Relaxed surfaces of Ga10N8O (P3m1)

Miller indices refer to the conventional cell with roughly a = 3.2 Å, c = 26.1 Å. A slab's termination, or an adsorbate's site, needn't be the most stable one. Unless it was free, the lattice is the bulk crystal's, which may come from another functional.

A (0001) slab (Ga10N8O), relaxed in r2SCAN with the first 11 atoms held:
19
Lattice="3.1887 0 0 -1.5944 2.7615 0 0 0 37.9917" pbc="T T F"
N 0 0 12.355
Ga 0 1.841 13.024
N 0 1.841 14.955
Ga 1.594 0.92 15.622
N 1.594 0.92 17.557
Ga 0 0 18.239
Ga 0 0 20.676
N 0 0 22.64
Ga 0 1.841 23.242
N 0 1.841 25.226
Ga 1.594 0.92 25.839
O 0 1.841 7.28
Ga 1.594 0.92 7.818
N 1.594 0.92 9.754
Ga 0 0 10.422
N 1.594 0.92 27.8
Ga 0 0 28.438
N 0 0 30.418
Ga 0 1.841 31.085
